Relaxed structures: amorphous Ge50S21Se16Te13

A learned potential made each cell by melting and quenching, and DFT then relaxed it at 0 K.

A cell of the glass, with its volume free (Ge50S21Se16Te13), relaxed in r2SCAN+rVV10:
100
Lattice="13.693 0 0 0 13.693 0 0 0 13.693" pbc="T T T"
Te 13.007 0.146 0.262
Ge 8.236 13.504 0.337
Ge 10.443 6.052 0.476
Se 3.006 12.607 0.499
S 0.224 10.231 0.843
S 0.742 6.575 1.059
Ge 11.568 11.591 1.129
Te 9.661 2.254 1.327
Ge 3.007 6.025 1.287
Ge 6.358 1.937 1.422
Ge 8.052 8.466 1.371
S 6.061 4.269 1.515
Ge 4.572 10.123 1.603
Ge 12.057 1.66 2.108
Ge 2.005 2.37 2.108
S 8.922 6.458 2.085
S 5.713 7.938 2.129
Ge 0.56 8.444 2.345
Te 8.882 11.823 2.346
S 4.327 1.112 2.384
Se 13.167 3.709 2.401
Se 11.838 8.215 2.805
Ge 2.599 9.649 3.301
Ge 5.142 4.108 3.51
Se 2.748 4.447 3.491
Te 12.544 11.837 3.692
Ge 11.933 0.616 4.303
Ge 1.883 0.857 4.288
Ge 5.718 7.852 4.339
S 4.937 11.739 4.33
Ge 5.269 1.737 4.365
Ge 2.478 11.99 4.466
Se 10.557 4.769 4.751
Ge 11.765 6.85 4.791
Ge 8.877 12.666 4.878
Se 6.231 5.63 4.988
Se 9.822 1.191 5.167
Se 3.539 8.379 5.204
Ge 6.438 13.304 5.198
Se 7.505 9.105 5.263
S 0.185 6.515 5.376
Ge 10.672 10.715 5.429
S 3.474 1.684 5.756
Te 0.004 1.33 6.043
Ge 0.175 10.071 6.333
Ge 4.83 10.598 6.543
Ge 8.984 5.203 6.578
Se 10.914 8.033 6.71
Se 7.62 3.15 6.769
Se 2.283 11.542 6.889
Ge 8.431 7.673 7.144
S 12.176 11.62 7.069
Ge 5.248 4.043 7.334
Ge 12.12 3.846 7.447
S 5.998 12.9 7.364
Ge 13.398 6.183 7.664
Ge 3.842 0.196 8
Te 2.043 4.803 8.089
Ge 13.616 8.69 8.451
S 8.911 11.394 8.506
Se 10.095 4.733 8.722
S 5.195 2.04 8.943
Ge 3.707 7.111 8.949
Te 6.14 5.842 9.129
Ge 1.158 0.716 9.25
Ge 11.302 11.756 9.327
S 9.453 1.014 9.388
Ge 8.192 3.055 9.368
Ge 8.203 9.372 9.354
Te 12.894 2.535 9.774
Se 11.61 9.262 9.777
Te 5.297 9.729 9.806
S 1.553 9.021 10.022
Ge 4.055 12.143 10.101
Ge 7.986 12.974 10.183
S 0.113 12.569 10.409
Ge 1.398 4.967 10.666
Ge 1.832 11.175 10.746
Ge 4.185 2.709 10.854
Te 12.663 6.021 10.94
Ge 11.145 0.731 11.197
S 3.099 6.462 11.212
Ge 9.204 7.128 11.174
S 2.391 1.358 11.32
Ge 7.291 10.176 11.693
Ge 4.745 4.936 11.996
Ge 12.798 8.507 11.998
Se 9.58 12.393 12.157
Te 6.006 1.42 12.421
Te 8.828 4.603 12.371
Ge 1.136 3.224 12.464
Ge 4.734 12.709 12.475
Te 6.901 7.68 12.604
Ge 10.877 2.867 12.702
S 10.523 8.119 12.942
Ge 1.999 10.672 13.169
Se 3.551 8.927 13.371
S 6.363 11.439 13.409
S 3.049 4.046 13.578
Ge 12.704 4.516 13.657

A cell of the glass, with its volume free (Ge50S21Se16Te13), relaxed in r2SCAN+rVV10:
100
Lattice="13.8548 0 0 0 13.8548 0 0 0 13.8548" pbc="T T T"
Ge 8.685 8.742 0.313
Ge 5.752 12.638 0.296
Te 6.002 1.422 0.353
Se 12.552 3.076 0.446
Ge 9.782 10.953 0.359
S 12.233 6.804 0.619
Se 6.256 8.84 0.654
Se 3.496 6.077 1.063
S 2.41 2.661 1.182
Ge 5.881 6.597 1.244
Ge 12.425 8.967 1.319
Te 2.573 10.34 1.343
Ge 9.961 0.921 1.559
Ge 13.473 1.539 2.215
Ge 0.006 5.992 2.153
Ge 4.483 11.785 2.313
Ge 3.815 3.888 2.414
S 9.497 8.073 2.387
Ge 6.362 3.506 2.497
S 11.729 13.82 2.508
Se 8.161 13.562 2.609
Ge 10.644 10.204 2.656
Te 9.567 3.266 2.814
Se 0.144 8.418 3.221
Ge 1.095 12.377 3.183
S 3.201 13.546 3.164
Se 6.448 5.922 3.405
Ge 12.065 3.106 3.878
S 12.261 5.416 3.872
Ge 7.695 8.343 4.08
Ge 8.465 1.363 4.423
Te 5.128 10.584 4.507
Te 2.407 4.225 4.594
S 0.346 0.483 4.855
Te 6.081 2.339 4.905
Ge 11.866 8.689 4.858
S 9.044 10.152 5.305
Ge 2.26 1.701 5.424
Ge 1.402 10.924 5.395
Ge 4.17 13.698 5.414
Ge 0.024 5.912 5.6
S 8.841 6.905 5.64
Ge 7.242 11.458 6.132
Ge 10.174 0.538 6.204
Se 11.283 2.976 6.25
Te 12.637 10.956 6.234
Ge 8.15 4.773 6.52
Te 2.233 8.737 6.637
S 12.224 7.198 6.75
Se 2.417 12.535 6.952
Ge 13.394 3.922 7.185
Se 5.677 5.309 7.208
Ge 9.016 8.673 7.244
Ge 0.158 13.828 7.202
Se 6.499 9.377 7.415
S 1.222 2.289 7.462
Te 8.332 1.362 7.97
Ge 0.143 7.483 8.395
Ge 4.471 3.187 8.476
Se 9.961 11.648 8.561
Ge 12.982 9.769 8.731
Ge 2.824 10.262 8.828
Se 8.973 5.398 8.909
Se 5.974 12.607 8.992
Ge 6.696 5.303 9.348
S 2.841 4.861 9.389
Ge 8.319 13.076 9.446
Ge 12.756 4.045 9.634
Te 3.008 0.507 9.689
Ge 10.833 2.383 9.723
Ge 5.578 10.175 9.677
Se 0.687 11.29 9.705
S 12.218 0.5 10.103
Ge 10.866 10.052 10.189
S 5.935 3.436 10.344
Te 12.153 6.503 10.383
S 5.879 7.105 10.387
Ge 8.809 8.494 10.671
Ge 1.092 3.857 10.791
Ge 3.851 6.28 10.928
Te 2.397 8.413 10.98
Ge 5.278 0.125 11.053
S 7.406 10.256 11.503
Ge 2.001 1.693 11.697
Se 8.521 13.815 11.713
Se 9.81 3.134 11.826
Ge 12.143 13.628 12.197
Ge 0.053 7.142 12.4
Ge 11.512 11.171 12.409
S 4.4 12.148 12.386
S 1.181 5.087 12.632
S 9.404 7.335 12.616
Ge 2.052 11.329 12.669
Ge 4.375 4.865 12.899
Ge 7.885 11.895 13.02
Ge 10.958 1.688 13.262
Ge 3.756 2.461 13.265
S 13.319 10.094 13.327
Te 0.762 13.832 13.341
S 6.562 5.156 13.512

A cell of the glass, with its volume free (Ge50S21Se16Te13), relaxed in r2SCAN+rVV10:
100
Lattice="13.7615 0 0 0 13.7615 0 0 0 13.7615" pbc="T T T"
Ge 7.509 5.568 0.223
Se 1.177 7.286 0.336
Se 4.418 8.046 0.302
Ge 3.128 5.613 0.483
Ge 11.249 6.909 0.599
Ge 7.729 12.459 0.844
Te 5.348 11.349 0.89
Ge 8.153 1.151 0.991
S 11.582 9.139 0.995
Ge 6.051 2.386 1.222
Ge 12.147 0.314 1.35
Ge 1.253 11.233 1.495
Ge 9.611 5.259 1.691
Se 6.039 4.626 1.97
Te 8.197 8.689 1.996
Te 1.752 0.02 2.098
Ge 13.47 3.965 2.255
Ge 5.519 9.035 2.448
Ge 12.872 10.292 2.489
Ge 8.882 11.18 2.569
S 2.061 3.666 2.743
Ge 11.228 12.113 2.795
S 5.332 1.202 3.101
Ge 4.063 12.583 3.094
Se 9.038 1.492 3.242
S 2.722 10.417 3.175
S 13.46 5.987 3.462
S 3.266 6.944 3.708
Se 12.668 2.293 4.096
Ge 1.717 5.399 4.097
Ge 7.187 0.403 4.22
S 13.585 9.259 4.359
Se 7.453 11.81 4.433
Te 10.202 5.218 4.561
Ge 1.199 1.541 4.658
Ge 7.774 6.67 5.181
Ge 1.875 11.122 5.198
Te 11.489 12.524 5.403
Se 5.267 4.403 5.542
Ge 0.338 13.057 5.459
S 5.475 8.824 5.606
Ge 4.398 2.145 5.723
S 3.747 12.527 5.804
Ge 3.705 7.414 5.876
S 8.907 8.594 5.86
Ge 10.888 7.513 6.038
Ge 11.88 3.583 6.223
Ge 12.183 9.684 6.191
Ge 8.218 3.127 6.357
Se 6.703 1.027 6.474
Se 1.543 5.045 6.521
Ge 2.221 9.196 6.695
Se 10.283 1.911 7.012
Ge 0.962 2.634 7.23
Ge 3.979 5.376 7.355
Ge 8.135 6.099 7.718
Ge 5.589 9.491 7.759
Se 6.787 11.563 7.783
Se 0.165 8.777 7.855
Se 0.792 13.081 7.917
Ge 3.261 13.146 7.946
Te 3.387 2.056 8.389
S 3.452 9.749 8.504
Te 10.639 6.343 8.565
Se 7.679 3.974 8.85
Ge 6.934 7.828 9.003
Ge 5.296 12.402 9.42
Ge 0.467 10.895 9.518
Te 11.616 11.609 9.48
Te 13.423 3.485 9.637
Ge 12.282 0.84 9.711
S 8.406 9.149 10.05
S 5.901 0.563 10.368
Ge 5.732 3.994 10.558
Te 5.182 6.736 10.621
Ge 11.062 8.134 10.819
S 5.103 10.695 10.925
Te 9.869 1.379 10.995
S 13.091 6.79 11.057
Ge 9.705 4.209 11.317
Te 2.308 13.012 11.537
Ge 1.452 7.819 11.576
Ge 7.116 9.929 11.77
Ge 13.669 0.442 11.895
S 2.671 4.866 11.955
S 0.253 9.881 11.968
Ge 11.571 10.554 11.998
Ge 0.635 3.933 12.061
Te 8.677 11.982 12.218
S 7.502 3.962 12.301
Ge 4.9 13.749 12.449
S 9.894 7.071 12.525
Ge 6.451 7.663 12.868
Ge 2.311 10.631 12.913
Ge 13.191 5.847 13.183
Se 4.382 2.264 13.349
S 12.763 12.627 13.343
S 0.457 2.111 13.352
Ge 10.317 1.379 13.614
Se 10.785 3.768 13.723

A cell of the glass, with its volume free (Ge50S21Se16Te13), relaxed in r2SCAN+rVV10:
100
Lattice="13.8959 0 0 0 13.8959 0 0 0 13.8959" pbc="T T T"
Ge 0.627 6.886 0.106
Te 11.338 0.499 0.357
Ge 9.363 9.15 0.6
S 2.103 5.357 0.89
Se 8.065 6.314 0.856
Se 12.285 6.374 0.976
Ge 13.411 10.766 1.041
S 3.422 9.285 1.077
Ge 10.679 3.522 1.405
Ge 5.681 6.038 1.526
Ge 1.216 8.896 1.452
Ge 8.813 13.617 1.453
Te 4.935 3.07 1.57
Se 8.435 2.248 1.716
Ge 2.066 2.921 1.833
Se 11.307 9.907 2.088
Ge 13.342 3.258 2.202
Te 5.454 13.419 2.522
Ge 9.287 5.295 2.668
Te 0.327 12.497 2.837
Ge 12.11 13.864 2.837
S 7.072 10.067 3.131
Ge 12.381 7.905 3.367
Ge 3.631 9.531 3.361
S 13.617 5.133 3.557
Ge 6.802 7.835 3.832
Se 1.34 9.11 3.842
Ge 5.561 1.796 3.889
S 12.654 1.839 3.915
S 10.146 7.128 3.932
Ge 5.336 11.233 3.929
Te 9.922 12.913 3.948
Ge 8.041 2.391 4.182
S 7.8 4.666 4.237
S 3.026 4.406 4.703
Se 4.509 7.831 4.732
Se 1.967 0.694 4.946
S 12.225 9.921 5.214
Ge 10.173 1.452 5.255
Ge 3.614 2.353 5.437
Ge 0.887 4.673 5.418
S 11.382 3.784 6.114
Ge 9.89 7.113 6.255
Se 7.508 7.391 6.438
Ge 5.625 11.208 6.359
S 9.102 10.794 6.668
Ge 10.796 9.314 6.795
Ge 0.49 0.897 6.875
Te 0.659 6.838 6.927
Ge 13.455 3.296 7.03
Ge 13.832 10.176 7.006
Se 5.838 13.511 7.016
Te 12.775 12.884 7.204
Ge 7.273 9.663 7.346
S 3.72 10.575 7.378
Se 7.669 3.125 7.477
Ge 9.241 1.233 7.582
Ge 10.776 5.276 7.722
Te 4.04 2.552 8.024
Ge 2.328 0.676 8.474
Ge 13.151 5.305 8.553
Se 12.084 9.466 8.729
Ge 3.451 12.341 8.737
Ge 7.583 13.767 8.751
Ge 8.72 4.621 9.003
Se 10.844 1.584 9.35
S 5.353 7.097 9.298
Ge 6.397 9.086 9.643
S 1.704 11.12 9.837
Te 8.751 11.674 9.753
Ge 7.082 5.997 10.279
S 4.904 12.639 10.423
S 1.704 0.942 10.612
Te 2.404 5.337 10.611
Ge 9.339 2.921 10.691
Ge 7.357 1.396 10.773
Te 8.492 8.144 10.819
Ge 13.64 5.426 10.982
Se 12.536 12.611 10.962
Ge 4.975 10.498 11.189
Ge 0.986 12.803 11.207
Te 5.082 2.578 11.379
Se 10.651 5.989 11.596
Ge 0.55 7.734 11.608
Ge 2.531 9.973 11.918
Te 13.071 3.101 12.04
S 12.567 9.066 12.24
Ge 8.009 12.044 12.172
Ge 6.818 4.575 12.393
S 7.718 0.276 12.745
Ge 10.631 3.824 12.685
Ge 3.352 4.525 12.957
S 5.161 6.147 13.106
S 9.922 11.094 13.122
Ge 11.083 7.736 13.247
Se 6.3 10.748 13.191
Ge 12.056 12.022 13.206
Se 2.014 12.107 13.197
Ge 4.213 0.876 13.654
S 2.03 1.599 13.874

A cell of the glass, with its volume free (Ge50S21Se16Te13), relaxed in r2SCAN+rVV10:
100
Lattice="13.825 0 0 0 13.825 0 0 0 13.825" pbc="T T T"
Ge 5.659 1.015 0.13
Ge 7.432 7.742 0.083
S 0.847 9.524 0.242
Ge 3.8 9.675 0.326
S 0.789 3.813 0.384
Ge 4.942 4.265 0.394
Se 6.463 9.906 0.434
Ge 13.15 7.868 0.641
Ge 8.689 3.626 1.327
Ge 5.836 6.32 1.286
Ge 0.787 12.996 1.25
Te 9.466 7.414 1.625
Ge 9.083 13.575 1.814
Se 12.624 0.863 1.922
S 3.826 3.387 2.115
Ge 12.789 3.403 2.117
Se 6.778 12.53 2.311
Se 2.811 0.296 2.571
Te 4.127 7.648 2.701
Ge 5.889 0.987 2.875
Se 8.357 1.847 3.009
Ge 1.487 5.948 3.127
Te 7.192 5.202 3.235
Te 13.109 7.557 3.194
S 0.183 11.715 3.364
S 9.522 10.643 3.638
Ge 7.033 10.466 3.701
S 3.553 10.636 3.785
Ge 5.09 3.674 4.053
Ge 2.293 12.423 4.058
Ge 10.069 12.87 4.068
Ge 12.58 13.453 4.135
Te 0.751 3.179 4.226
Ge 11.941 4.102 4.84
Ge 4.371 6.042 4.833
S 9.481 7.54 5.306
S 2.14 6.584 5.358
Ge 10.114 9.664 5.639
Ge 4.246 9.603 5.788
Se 11.201 2.073 5.954
Ge 13.477 1.039 6.063
Te 6.137 11.697 6.08
S 2.449 13.382 6.074
S 9.456 13.164 6.28
Ge 6.657 1.157 6.521
Te 8.218 3.751 6.501
Ge 12.488 9.623 6.492
Ge 1.388 4.655 6.612
Te 12.777 5.837 6.888
Te 4.255 2.598 6.996
Ge 5.458 6.751 7.04
Ge 8.595 11.15 6.951
Se 2.168 9.715 7.159
Ge 1.482 11.902 7.48
Te 12.704 12.263 7.5
Ge 9.45 6.963 7.553
Ge 6.056 4.465 7.755
Se 7.141 8.253 7.84
S 11.174 8.601 8.228
Ge 9.932 2.708 8.534
S 3.87 7.32 8.521
Se 1.307 1.9 8.716
Se 6.645 0.539 8.931
Ge 11.921 4.317 8.858
Te 8.451 11.182 9.515
S 2.434 12.538 9.474
Ge 4.945 2.091 9.598
Se 1.905 5.05 9.709
Ge 5.25 8.639 9.839
S 5.907 4.127 9.943
Ge 0.115 3.459 10.021
Ge 10.801 10.027 10.131
Ge 0.505 13.822 10.214
Se 11.064 0.821 10.305
S 9.094 4.141 10.489
Ge 3.038 10.416 10.573
Ge 10.832 5.594 10.665
S 13.738 8.107 10.752
Ge 8.929 1.809 11.347
Ge 9.956 7.868 11.289
Ge 1.444 6.599 11.446
S 13.311 11.623 11.474
S 7.762 7.265 11.762
Ge 0.855 9.9 11.794
Ge 6.252 11.238 12.002
Ge 4.01 1.81 12.059
Te 3.812 7.573 12.218
Se 1.761 0.865 12.373
Ge 13.618 2.56 12.381
S 3.668 4.053 12.427
Ge 11.79 0.723 12.603
Se 3.796 11.708 12.581
Se 7.106 13.465 12.569
Se 11.742 4.709 12.789
Ge 0.006 5.778 13.279
S 10.055 1.883 13.444
Ge 10.886 8.464 13.548
Te 10.05 10.964 13.503
S 6.826 3.088 13.61
Ge 12.438 12.225 13.565

A cell of the glass, with its volume free (Ge50S21Se16Te13), relaxed in r2SCAN+rVV10:
100
Lattice="13.7945 0 0 0 13.7945 0 0 0 13.7945" pbc="T T T"
Ge 8.589 2.909 0.242
Ge 13.735 3.684 0.211
Se 10.746 11.659 0.191
Ge 4.629 7.329 0.385
Se 3.864 0.231 0.713
Se 0.367 12.802 0.764
Ge 4.968 9.71 0.993
Se 2.704 10.519 1.129
Te 9.029 7.894 1.279
Ge 13.441 1.289 1.411
Ge 2.611 2.426 1.389
Se 7.562 12.543 1.49
Te 13.152 9.116 1.721
Ge 6.001 0.708 2.026
Ge 11.062 0.972 2.115
S 8.558 3.818 2.239
Se 0.561 4.846 2.206
S 3.036 7.121 2.234
Ge 2.442 12.805 2.349
Ge 12.018 5.433 2.387
Ge 10.181 12.282 2.528
S 4.286 3.394 2.651
Ge 12.85 11.695 2.679
Ge 10.707 3.335 2.9
S 1.196 1.532 3.044
S 6.056 6.412 3.12
Ge 1.732 9.136 3.088
Ge 5.55 10.097 3.324
Ge 7.912 7.556 3.569
Ge 11.81 7.665 3.697
Ge 4.461 7.854 3.869
S 4.801 12.056 3.992
S 7.457 9.612 4.423
Te 0.985 11.781 4.721
Se 0.166 6.997 4.846
Ge 4.238 3.214 4.851
S 10.421 2.927 5.073
Te 8.127 13.638 5.076
S 6.435 3.533 5.189
Se 8.713 6.375 5.544
Te 10.66 10.329 5.565
S 12.065 13.78 5.607
S 3.553 1.255 5.695
S 2.995 4.862 5.766
Ge 11.427 4.82 5.972
Ge 4.339 6.642 6.093
Ge 6.043 11.911 6.112
Ge 6.565 5.512 6.285
Ge 13.127 10.597 6.445
Se 13.689 3.462 6.47
Ge 10.204 12.819 6.547
Ge 8.303 2.143 6.557
Ge 13.649 8.189 6.851
Ge 5.026 0.215 7.171
Ge 12.642 1.373 7.305
Te 3.156 10.704 7.396
S 11.7 7.377 7.8
Ge 10.311 1.753 8.094
S 6.571 1.541 8.205
Ge 3.718 7.218 8.45
S 8.173 8.453 8.403
Te 10.402 4.334 8.521
Ge 1.271 6.995 8.462
Ge 0.473 4.566 8.645
Se 6.773 4.921 8.639
Ge 10.419 9.365 8.605
S 7.359 11.987 8.555
Ge 0.321 0.007 8.809
Te 2.714 3.194 8.984
Te 12.837 11.479 8.985
Ge 9.972 12.062 9.031
Ge 4.596 9.416 9.2
Ge 2.413 12.494 9.184
S 4.141 0.109 9.311
Ge 4.518 5.131 9.517
Ge 7.009 10.016 9.629
Ge 7.013 0.113 10.117
Ge 12.216 6.827 10.137
Ge 8.673 6.84 10.269
Te 9.826 0.65 10.41
Se 0.454 8.035 10.428
Ge 12.526 4.212 10.505
Te 13.742 1.113 11.107
Se 10.614 8.403 11.135
Ge 6.522 2.828 11.423
Ge 3.688 9.896 11.436
Se 2.01 11.589 11.365
Ge 2.387 2.442 11.672
Se 4.864 4.678 11.821
S 6.98 7.67 11.777
Se 8.586 4.164 12.014
Ge 7.94 9.859 11.999
S 1.132 4.371 12.2
Se 3.014 7.823 12.407
Te 5.632 11.202 12.752
Ge 8.85 12.925 13.214
Te 11.554 5.13 13.604
Ge 7.141 6.211 13.746
S 10.163 1.313 13.778
S 6.521 2.102 13.787
